Relaxed structures from a DFT study of the aqueous cleavage of the Ge-Ge bond of GeH2(GeH3)-GeH3 (a cluster model of germanium) by NH2O⁻; 3 further explicit waters

They can include metastable forms and fragments. Learned potentials proposed many of the starting structures.

The reactants' complex (3 Ge, 16 H, 1 N and 4 O atoms, charge -1, singlet), relaxed in B3LYP-D4 in a continuum of water:
24
pbc="F F F"
Ge 2.752 -0.47 -1.109
Ge 1.549 1.549 -0.47
Ge 0.761 1.46 1.833
O -2.248 -1.12 0.174
N -0.99 -1.533 -0.36
O -2.5 1.399 -0.331
O -0.643 -0.7 -2.911
O -2.313 -1.674 2.674
H 1.983 -1.738 -0.689
H 2.984 -0.524 -2.633
H 4.13 -0.496 -0.413
H 2.487 2.768 -0.636
H 0.352 1.78 -1.422
H -0.172 2.647 2.153
H -0.006 0.152 2.104
H 1.962 1.518 2.801
H -0.944 -2.556 -0.288
H -0.251 -1.194 0.269
H -2.381 0.399 -0.139
H -1.615 1.712 -0.566
H -0.209 0.162 -2.842
H -0.754 -1.004 -1.946
H -2.283 -1.438 1.669
H -1.649 -1.099 3.079

The products' complex (3 Ge, 16 H, 1 N and 4 O atoms, charge -1, singlet), relaxed in B3LYP-D4 in a continuum of water:
24
pbc="F F F"
Ge 0.742 1.742 -0.774
Ge -1.117 1.098 0.675
Ge -1.817 -0.855 -2.854
O 0.128 -0.308 1.649
N 0.372 -1.498 0.915
O 2.453 0.678 2.39
O 2.179 -2.892 2.414
O -2.376 2.428 -0.044
H 0.27 2.141 -2.192
H 1.468 2.976 -0.184
H 1.81 0.635 -0.938
H -1.226 1.737 2.077
H -1.994 -0.122 0.295
H -2.362 0.565 -2.626
H -2.684 -1.869 -2.088
H -1.862 -1.184 -4.359
H 0.741 -1.236 -0.009
H -0.539 -1.935 0.725
H 1.566 0.302 2.093
H -0.366 -0.937 -2.355
H 1.504 -2.409 1.839
H 2.742 -2.186 2.764
H 2.913 0.892 1.566
H -2.545 2.236 -0.979

An intermediate (3 Ge, 16 H, 1 N and 4 O atoms, charge -1, singlet), relaxed in B3LYP-D4 in a continuum of water:
24
pbc="F F F"
Ge 0.868 -0.901 -1.695
Ge 1.931 -0.961 0.499
Ge -2.56 1.259 -0.614
O 0.941 0.055 1.703
N 0.775 1.416 1.275
O -1.33 -3.413 0.695
O 2.412 2.557 -0.709
O -1.623 -0.935 1.859
H 1.867 -1.463 -2.726
H -0.406 -1.764 -1.708
H 0.507 0.544 -2.078
H 1.893 -2.324 1.21
H 3.346 -0.35 0.521
H -2.747 0.676 -2.094
H -3.89 2.155 -0.663
H -1.597 2.453 -1.081
H 0.836 1.967 2.136
H -0.202 1.489 0.957
H -0.871 -3.236 -0.14
H -1.447 -2.518 1.1
H 2.127 2.13 -1.531
H 1.85 2.127 -0.009
H -1.995 -0.321 1.173
H -0.684 -0.641 1.92

A reactant or product on its own (2 Ge, 7 H, 1 N and 1 O atoms, singlet), relaxed in B3LYP-D4 in a continuum of water:
11
pbc="F F F"
N -1.22 -1.401 0.76
O -0.246 -1.67 -0.269
Ge 0.125 -0.115 -1.193
Ge 0.901 1.558 0.401
H -2.001 -2.034 0.558
H -0.796 -1.753 1.624
H 1.187 -0.608 -2.194
H -1.182 0.275 -1.918
H 1.705 2.646 -0.338
H 1.812 0.883 1.445
H -0.286 2.22 1.123
